Relaxed structures: RaCd2P2

In RaCd2P2, every Cd atom was replaced by Zn, Hg or Pb. Each began in the structure of RaCd2P2, and the atoms and the lattice relaxed within its symmetry.

RaCd2P2 (P-3m1), relaxed in r2SCAN (VASP):
{"group": "P-3m1", "cell": {"a": 4.456, "c": 7.8}, "sites": [["Cd", "2d", "1/3", "2/3", 0.3724], ["P", "2d", "1/3", "2/3", 0.7259], ["Ra", "1a", 0, 0, 0]]}

RaCd2P2 (P-3m1), relaxed in PBEsol (VASP):
{"group": "P-3m1", "cell": {"a": 4.4, "c": 7.679}, "sites": [["Cd", "2d", "1/3", "2/3", 0.3722], ["P", "2d", "1/3", "2/3", 0.7279], ["Ra", "1a", 0, 0, 0]]}

RaCd2P2 (P-3m1), relaxed in TM (VASP):
{"group": "P-3m1", "cell": {"a": 4.417, "c": 7.703}, "sites": [["Cd", "2d", "1/3", "2/3", 0.3753], ["P", "2d", "1/3", "2/3", 0.7284], ["Ra", "1a", 0, 0, 0]]}

RaZn2P2 (P-3m1), relaxed in PBEsol (VASP):
{"group": "P-3m1", "cell": {"a": 4.124, "c": 7.549}, "sites": [["P", "2d", "1/3", "2/3", 0.7076], ["Ra", "1a", 0, 0, 0], ["Zn", "2d", "1/3", "2/3", 0.3775]]}

RaZn2P2 (P-3m1), relaxed in TM (VASP):
{"group": "P-3m1", "cell": {"a": 4.125, "c": 7.568}, "sites": [["P", "2d", "1/3", "2/3", 0.7071], ["Ra", "1a", 0, 0, 0], ["Zn", "2d", "1/3", "2/3", 0.3798]]}

RaHg2P2 (P-3m1), relaxed in PBEsol (VASP):
{"group": "P-3m1", "cell": {"a": 4.422, "c": 7.654}, "sites": [["Hg", "2d", "1/3", "2/3", 0.3544], ["P", "2d", "1/3", "2/3", 0.726], ["Ra", "1a", 0, 0, 0]]}

RaHg2P2 (P-3m1), relaxed in TM (VASP):
{"group": "P-3m1", "cell": {"a": 4.442, "c": 7.653}, "sites": [["Hg", "2d", "1/3", "2/3", 0.3588], ["P", "2d", "1/3", "2/3", 0.7276], ["Ra", "1a", 0, 0, 0]]}

RaPb2P2 (P-3m1), relaxed in PBEsol (VASP):
{"group": "P-3m1", "cell": {"a": 5.106, "c": 6.854}, "sites": [["P", "2d", "1/3", "2/3", 0.7399], ["Pb", "2d", "1/3", "2/3", 0.3431], ["Ra", "1a", 0, 0, 0]]}

RaPb2P2 (P-3m1), relaxed in TM (VASP):
{"group": "P-3m1", "cell": {"a": 5.134, "c": 6.842}, "sites": [["P", "2d", "1/3", "2/3", 0.7405], ["Pb", "2d", "1/3", "2/3", 0.3447], ["Ra", "1a", 0, 0, 0]]}

RaZn2P2 (P-3m1), held on the lattice of RaCd2P2, relaxed in r2SCAN (VASP):
{"group": "P-3m1", "cell": {"a": 4.456, "c": 7.798}, "sites": [["P", "2d", "1/3", "2/3", 0.7039], ["Ra", "1a", 0, 0, 0], ["Zn", "2d", "1/3", "2/3", 0.3835]]}

RaZn2P2 (P-3m1), held on the lattice of RaCd2P2, relaxed in PBEsol (VASP):
{"group": "P-3m1", "cell": {"a": 4.4, "c": 7.677}, "sites": [["P", "2d", "1/3", "2/3", 0.7058], ["Ra", "1a", 0, 0, 0], ["Zn", "2d", "1/3", "2/3", 0.3807]]}
